Relaxed surfaces of Sc5N4 (C2/m)

Miller indices refer to the conventional cell with roughly a = 5.5 Å, b = 16.0 Å, c = 5.5 Å, beta = 109.5°. A slab's termination, or an adsorbate's site, needn't be the most stable one. Unless it was free, the lattice is the bulk crystal's, which may come from another functional.

A (151) slab (40 N and 50 Sc atoms), relaxed in r2SCAN:
90
Lattice="9.0275 0 0 2.2591 11.2971 0 0 0 24.1214" pbc="T T F"
Sc 4.517 3.487 7.447
Sc 2.282 10.142 7.476
Sc 2.177 1.114 7.644
Sc 6.856 1.111 7.641
N 9.03 1.127 7.616
Sc 9.029 3.315 7.586
N 2.281 3.402 7.553
N 6.749 3.398 7.552
Sc 2.362 5.64 7.631
N 4.513 5.619 7.59
Sc 6.668 5.645 7.628
N 2.254 7.931 7.582
Sc 4.485 7.947 7.647
N 6.778 7.914 7.589
Sc 9.07 8.033 7.627
Sc 6.754 10.046 7.586
N 4.505 10.175 7.569
N 9.045 10.173 7.57
Sc 6.791 7.886 9.737
N 2.254 1.131 9.769
Sc 4.514 1.083 9.845
N 6.777 1.131 9.77
Sc 9.029 1.187 9.786
Sc 2.188 3.381 9.794
Sc 6.842 3.381 9.794
N 9.028 3.378 9.769
N 2.269 5.645 9.776
N 6.762 5.645 9.777
Sc 2.244 7.833 9.797
N 4.512 7.914 9.795
N 9.035 7.914 9.777
Sc 4.58 10.167 9.828
N 6.773 10.17 9.783
Sc 8.962 10.178 9.834
Sc 4.536 5.741 9.857
Sc 9.008 5.671 9.879
Sc 2.338 1.118 12.046
N 4.515 1.125 12.05
Sc 6.753 5.549 12.044
Sc 2.277 5.622 11.974
Sc 6.773 10.227 12.001
Sc 6.69 1.125 12.053
N 2.253 3.385 12.053
Sc 4.495 3.413 12.147
N 6.776 3.384 12.06
Sc 9.047 3.485 12.078
N 4.519 5.65 12.069
N 9.024 5.651 12.061
N 2.257 7.91 12.072
Sc 4.434 7.916 12.075
Sc 9.11 7.91 12.068
Sc 2.258 10.105 12.12
N 4.516 10.166 12.061
N 9.029 10.166 12.061
Sc 6.791 3.363 14.243
N 2.26 1.121 14.326
N 6.764 1.12 14.344
Sc 4.528 1.202 14.324
Sc 2.236 3.293 14.265
N 4.503 3.39 14.345
N 9.038 3.389 14.344
Sc 4.584 5.653 14.327
Sc 8.957 5.654 14.328
Sc 6.77 7.847 14.336
Sc 2.258 7.952 14.276
N 2.258 10.161 14.339
Sc 4.451 10.164 14.294
Sc 9.096 10.154 14.288
Sc 9.009 1.149 14.385
N 6.772 5.656 14.352
N 4.518 7.904 14.352
N 9.023 7.903 14.352
Sc 6.729 1.002 16.495
Sc 2.287 1.087 16.475
N 4.518 1.104 16.539
N 9.021 1.12 16.532
N 2.259 3.415 16.531
Sc 4.41 3.395 16.49
Sc 9.131 3.389 16.494
Sc 6.771 5.72 16.536
Sc 4.595 7.921 16.478
N 6.77 7.907 16.506
Sc 8.943 7.923 16.48
Sc 2.277 10.286 16.535
N 4.491 5.633 16.569
N 9.05 5.636 16.57
N 4.526 10.157 16.552
Sc 6.749 10.19 16.646
N 9.013 10.158 16.552
Sc 2.255 5.548 16.674

A (10-1) slab (40 N and 50 Sc atoms), relaxed in r2SCAN:
90
Lattice="6.3949 0 0 0 15.9657 0 0 0 24.0762" pbc="T T F"
Sc 1.595 6.427 7.482
Sc 1.595 9.538 7.482
Sc 1.724 0 7.579
Sc 4.685 0 7.583
N 3.206 1.576 7.56
Sc 1.648 3.328 7.614
Sc 4.737 3.31 7.58
N 0.009 4.791 7.561
N 3.191 4.803 7.569
Sc 4.801 6.407 7.625
N 0.03 7.983 7.581
N 3.166 7.983 7.58
Sc 4.801 9.558 7.625
N 0.009 11.175 7.561
N 3.191 11.163 7.569
Sc 1.648 12.637 7.614
Sc 4.737 12.656 7.58
N 3.206 14.39 7.56
N 1.604 0 9.745
N 4.795 0 9.745
Sc 3.2 1.594 9.726
Sc 3.2 14.371 9.726
Sc 0.002 1.584 9.847
N 1.602 3.221 9.755
N 4.794 3.208 9.753
Sc 3.241 4.732 9.832
Sc 6.351 4.729 9.778
N 4.799 6.403 9.77
Sc 3.271 7.983 9.791
Sc 6.325 7.983 9.794
N 4.799 9.562 9.77
Sc 3.241 11.234 9.832
Sc 6.351 11.237 9.778
N 1.602 12.745 9.755
N 4.794 12.758 9.753
Sc 0.002 14.382 9.847
Sc 1.519 0 12.037
Sc 4.878 0 12.039
N 0.001 1.588 12.038
Sc 1.547 3.275 12.016
N 0.001 4.788 12.038
N 3.199 4.781 12.038
Sc 4.796 6.407 11.967
N 0.001 7.983 12.038
N 3.199 7.983 12.038
Sc 4.796 9.559 11.967
N 0.001 11.177 12.038
N 3.199 11.185 12.038
Sc 1.547 12.691 12.016
N 0.001 14.377 12.038
Sc 4.85 3.275 12.06
Sc 1.601 6.407 12.109
Sc 1.601 9.559 12.109
Sc 4.85 12.691 12.06
Sc 0 1.584 14.229
Sc 3.156 4.732 14.245
Sc 3.156 11.234 14.245
Sc 0 14.382 14.229
N 1.602 0 14.332
N 4.793 0 14.331
Sc 3.198 1.594 14.35
N 1.604 3.208 14.323
N 4.795 3.221 14.321
Sc 0.047 4.729 14.299
N 1.599 6.403 14.307
Sc 0.073 7.983 14.282
Sc 3.127 7.983 14.285
N 1.599 9.562 14.307
Sc 0.047 11.237 14.299
N 4.795 12.745 14.321
N 1.604 12.758 14.323
Sc 3.198 14.371 14.35
Sc 1.712 0 16.493
Sc 4.673 0 16.498
N 3.191 1.576 16.516
Sc 1.661 3.31 16.496
Sc 4.75 3.328 16.462
N 3.206 4.803 16.507
N 6.388 4.791 16.515
Sc 1.597 6.407 16.452
N 3.232 7.983 16.496
N 6.368 7.983 16.495
Sc 1.597 9.558 16.452
N 3.206 11.163 16.507
N 6.388 11.175 16.515
Sc 4.75 12.637 16.462
Sc 1.661 12.656 16.496
N 3.191 14.39 16.516
Sc 4.802 6.427 16.594
Sc 4.802 9.538 16.594

A (11-1) slab (24 N and 30 Sc atoms), relaxed in r2SCAN with the first 18 atoms held:
54
Lattice="6.3949 0 0 -1.5993 8.2957 0 0 0 27.4924" pbc="T T F"
Sc 1.645 3.147 11.84
Sc 4.75 3.16 11.794
N 0 4.602 12.226
N 3.197 4.609 12.228
Sc 1.599 6.181 12.595
Sc 4.796 6.141 12.738
N 0 7.682 13.097
N 3.197 7.682 13.097
Sc 3.198 0.927 13.455
Sc 0 0.887 13.598
N 1.599 2.465 13.967
N 4.797 2.459 13.966
Sc -0.045 3.921 14.354
Sc 3.244 3.908 14.4
N 4.797 5.546 14.838
Sc -0.073 7.068 15.269
Sc 3.271 7.068 15.268
N 0.001 0.294 15.699
Sc 1.583 4.53 7.536
Sc 4.808 4.531 7.592
N -0.004 5.872 7.934
N 3.201 5.867 7.926
Sc 4.796 7.471 8.301
Sc 1.598 7.409 8.444
N 1.572 0.573 8.845
N 4.822 0.575 8.844
Sc 0.003 2.095 9.032
Sc 3.196 2.082 9.203
N 1.598 3.707 9.537
N 4.797 3.716 9.555
Sc 0.048 5.134 10.08
Sc 3.149 5.164 10.057
N 1.6 6.78 10.497
Sc 1.668 0.016 10.948
Sc 4.729 0.018 10.948
N 3.199 1.547 11.343
Sc 1.564 1.916 16.095
Sc 4.836 1.91 16.156
N 0.007 3.377 16.573
N 3.197 3.366 16.575
Sc 4.799 4.982 16.948
Sc 1.6 4.917 17.04
N 0.001 6.452 17.476
N 3.205 6.454 17.477
Sc 4.795 8.053 17.801
Sc 1.609 7.968 18.13
N 1.59 1.277 18.214
N 4.816 1.3 18.239
Sc 0.069 2.67 18.642
Sc 3.14 2.667 18.609
N 1.603 4.245 19.099
Sc 3.058 5.746 19.576
Sc 0.147 5.753 19.573
N 1.604 6.996 19.927

A (15-1) slab (32 N and 40 Sc atoms), relaxed in r2SCAN with the first 26 atoms held:
72
Lattice="6.3949 0 0 -1.6018 13.8226 0 0 0 25.2974" pbc="T T F"
N 4.794 11.051 11.348
N 1.599 0.006 11.366
N 4.797 0.002 11.36
N 0 2.762 11.355
N 3.197 2.766 11.36
N 1.598 5.539 11.373
N -0.001 8.295 11.36
N 3.196 8.295 11.36
Sc -0.045 0.895 12.581
Sc 3.244 0.856 12.609
Sc 1.599 3.758 12.634
Sc 4.795 9.269 12.608
Sc 4.796 3.637 12.72
Sc 0.073 6.453 12.664
Sc 3.123 6.452 12.664
Sc 1.597 9.147 12.694
Sc -0.048 12.05 12.719
Sc 3.241 12.011 12.746
N 4.797 1.854 13.979
N 0 4.61 13.967
N 3.197 4.61 13.967
N 1.598 7.366 13.955
N -0.001 10.139 13.967
N 3.196 10.143 13.973
N 1.597 12.9 13.962
N 4.794 12.904 13.967
Sc 3.157 13.647 7.524
Sc 0.041 13.654 7.522
Sc 3.208 2.832 7.64
Sc 1.676 5.546 7.675
Sc 4.755 5.518 7.71
Sc 4.801 11.039 7.669
N 3.207 0.899 8.659
N 0.026 6.313 8.715
N -0.068 12.018 8.747
N 1.717 3.735 8.771
N 4.708 3.738 8.787
N 3.204 6.391 8.79
N 3.268 12.013 8.75
N 4.802 9.428 8.895
Sc 4.801 7.548 9.92
Sc 0.057 4.483 9.979
Sc 1.597 12.939 10.006
Sc 1.642 1.869 10.13
Sc 4.765 1.903 10.105
Sc 3.177 4.578 10.124
Sc 1.6 7.298 10.125
Sc -0.075 10.186 10.081
Sc 3.277 10.183 10.074
Sc 4.798 12.888 10.136
Sc 4.795 0.087 15.171
Sc -0.073 2.724 15.247
Sc 3.261 2.72 15.244
Sc 1.602 5.611 15.198
Sc 0.022 8.302 15.208
Sc 1.497 11.037 15.166
Sc 4.878 10.992 15.193
Sc 3.142 8.434 15.345
Sc 4.791 5.349 15.416
Sc -0.012 13.744 15.748
N 4.787 3.498 16.432
N 3.323 0.985 16.452
N 6.261 0.99 16.456
N -0.001 6.528 16.544
N 1.488 9.167 16.548
N 4.875 9.164 16.528
N -0.009 11.763 16.488
N 3.171 6.605 16.61
Sc 4.789 1.793 17.56
Sc 4.831 7.4 17.621
Sc -0.007 10.143 17.645
Sc 1.531 7.376 17.658

A (131) slab (32 N and 40 Sc atoms), relaxed in r2SCAN with the first 29 atoms held:
72
Lattice="9.0275 0 0 -2.2556 9.3128 0 0 0 25.3703" pbc="T T F"
Sc -0.074 6.311 10.81
Sc 4.589 6.311 10.81
N 6.771 6.31 10.809
Sc 2.233 4.01 11.346
N 0 4.1 11.346
N 4.514 4.106 11.35
Sc 6.795 4.057 11.267
N 2.256 1.914 11.898
N 6.77 1.92 11.902
Sc 4.537 2.009 11.902
Sc -0.024 1.962 11.981
Sc -0.074 9.021 12.438
Sc 4.589 9.021 12.438
N 6.771 9.022 12.439
Sc 6.77 6.881 12.932
N 0 6.843 12.994
N 4.514 6.843 12.994
Sc 2.257 6.805 13.057
Sc 0.074 4.664 13.551
N 2.256 4.664 13.55
Sc 4.439 4.665 13.551
Sc 2.28 2.41 14.008
Sc 6.746 2.363 14.087
N -0.001 2.459 14.091
N 4.513 2.453 14.087
N 2.256 0.273 14.642
N 6.769 0.267 14.639
Sc 0.023 0.363 14.643
Sc 4.488 0.316 14.722
Sc 0.007 0.613 7.375
N 2.196 0.57 7.535
Sc 4.494 0.581 7.531
N 6.879 0.568 7.54
N 2.258 7.915 8.146
Sc 0.074 7.889 8.187
Sc 4.442 7.894 8.185
N 0.008 5.743 8.64
Sc 2.277 5.692 8.556
N 4.511 5.739 8.636
Sc 6.754 5.651 8.681
N 6.786 3.634 9.198
Sc 0.033 3.724 9.212
N 2.244 3.655 9.2
Sc 4.484 3.666 9.255
Sc 2.307 1.409 9.543
N 4.512 1.38 9.511
Sc 6.718 1.413 9.528
N 0.011 8.479 10.241
N 4.504 8.48 10.241
Sc 2.259 8.562 10.228
Sc 6.77 8.458 10.331
Sc 0.073 7.391 15.146
Sc 4.443 7.401 15.148
N 2.256 7.393 15.213
Sc 2.257 5.209 15.757
Sc 6.767 5.09 15.919
N -0.012 5.188 15.898
N 4.52 5.18 15.902
Sc 4.604 2.941 16.206
Sc -0.095 2.95 16.203
N 6.767 2.954 16.209
Sc 6.785 0.799 16.721
Sc 2.236 0.75 16.758
N 4.498 0.825 16.794
N 0.016 0.864 16.785
N -0.018 7.998 17.341
N 4.527 7.984 17.347
Sc 2.27 8.084 17.304
Sc 6.754 8.113 17.411
N 6.771 6.029 17.834
Sc -0.159 6.013 17.86
Sc 4.667 6.004 17.861

A (11-1) slab (48 N and 60 Sc atoms), relaxed in r2SCAN with the first 38 atoms held:
108
Lattice="8.4485 0 0 2.4212 12.5585 0 0 0 27.9305" pbc="T T F"
N 5.748 0.519 11.794
N 6.959 6.799 11.794
Sc 7.531 1.729 12.224
Sc 8.164 5.013 12.224
Sc 8.742 8.008 12.224
Sc 9.375 11.292 12.224
N 1.499 6.222 12.654
N 2.71 12.502 12.654
Sc 2.178 1.16 13.139
Sc 2.814 4.387 13.092
Sc 3.389 7.44 13.139
Sc 4.024 10.667 13.092
N 3.919 2.5 13.525
N 4.53 5.638 13.527
N 5.129 8.779 13.525
N 5.741 11.917 13.527
Sc 5.166 0.631 13.894
Sc 6.376 6.91 13.894
Sc 5.731 3.778 14.037
Sc 6.942 10.058 14.037
N 6.942 1.917 14.396
N 7.547 5.056 14.396
N 8.153 8.196 14.396
N 8.758 11.336 14.396
Sc 8.153 0.055 14.754
Sc 9.363 6.334 14.754
Sc 8.718 3.203 14.897
Sc 9.929 9.482 14.897
N 1.517 1.334 15.266
N 2.116 4.475 15.264
N 2.728 7.613 15.266
N 3.327 10.754 15.264
Sc 3.258 2.673 15.653
Sc 3.833 5.725 15.699
Sc 4.468 8.952 15.653
Sc 5.043 12.004 15.699
N 5.147 3.89 16.137
N 6.358 10.169 16.137
N 7.921 3.361 7.563
Sc 0.405 1.684 7.918
Sc 0.97 4.562 7.916
Sc 1.61 7.944 7.989
Sc 2.179 10.866 7.986
N 2.179 2.833 8.392
N 3.311 9.13 8.362
Sc 3.426 1.04 8.846
Sc 4.009 4.049 8.884
Sc 4.628 7.304 8.851
Sc 5.212 10.346 8.889
N 5.663 5.443 9.248
N 6.896 11.686 9.246
N 5.08 2.264 9.277
N 6.301 8.56 9.266
Sc 6.967 3.551 9.358
Sc 8.114 9.839 9.511
Sc 6.28 0.42 9.676
Sc 7.482 6.691 9.676
N 8.153 1.688 10.018
N 8.756 4.825 10.018
N 9.352 7.966 9.986
N 9.957 11.109 9.987
Sc 1.51 2.963 10.446
Sc 2.062 6.107 10.549
Sc 2.71 9.246 10.462
Sc 3.275 12.402 10.549
N 2.725 1.107 10.92
N 3.34 4.238 10.92
N 3.931 7.387 10.918
N 4.543 10.52 10.921
Sc 5.079 5.574 11.338
Sc 6.286 11.856 11.345
Sc 4.453 2.359 11.395
Sc 5.652 8.638 11.396
Sc 6.927 5.109 16.541
Sc 7.554 8.375 16.538
Sc 6.338 2.094 16.556
Sc 8.13 11.397 16.551
N 8.141 3.316 16.993
N 9.343 9.595 16.989
Sc 1.005 1.476 17.403
Sc 2.212 7.76 17.403
Sc 1.575 4.515 17.463
Sc 2.782 10.824 17.463
N 2.712 2.74 17.913
N 3.301 5.875 17.943
N 4.513 12.136 17.903
N 3.909 9.01 17.961
Sc 5.815 10.27 18.247
Sc 4.617 3.99 18.258
Sc 5.186 7.142 18.462
Sc 3.913 0.872 18.62
N 5.789 2.139 18.645
N 6.38 5.311 18.635
N 6.977 8.389 18.633
N 7.603 11.549 18.644
Sc 8.712 9.723 19.045
Sc 7.534 3.421 19.057
Sc 6.867 0.306 19.202
Sc 8.043 6.575 19.2
N 8.661 1.566 19.509
N 9.922 7.846 19.547
N 9.32 4.771 19.564
N 10.527 10.95 19.585
Sc 2.47 6.048 19.899
Sc 1.939 2.746 20.008
Sc 3.058 9.147 19.958
Sc 3.793 12.404 19.956
N 2.908 1.06 20.369
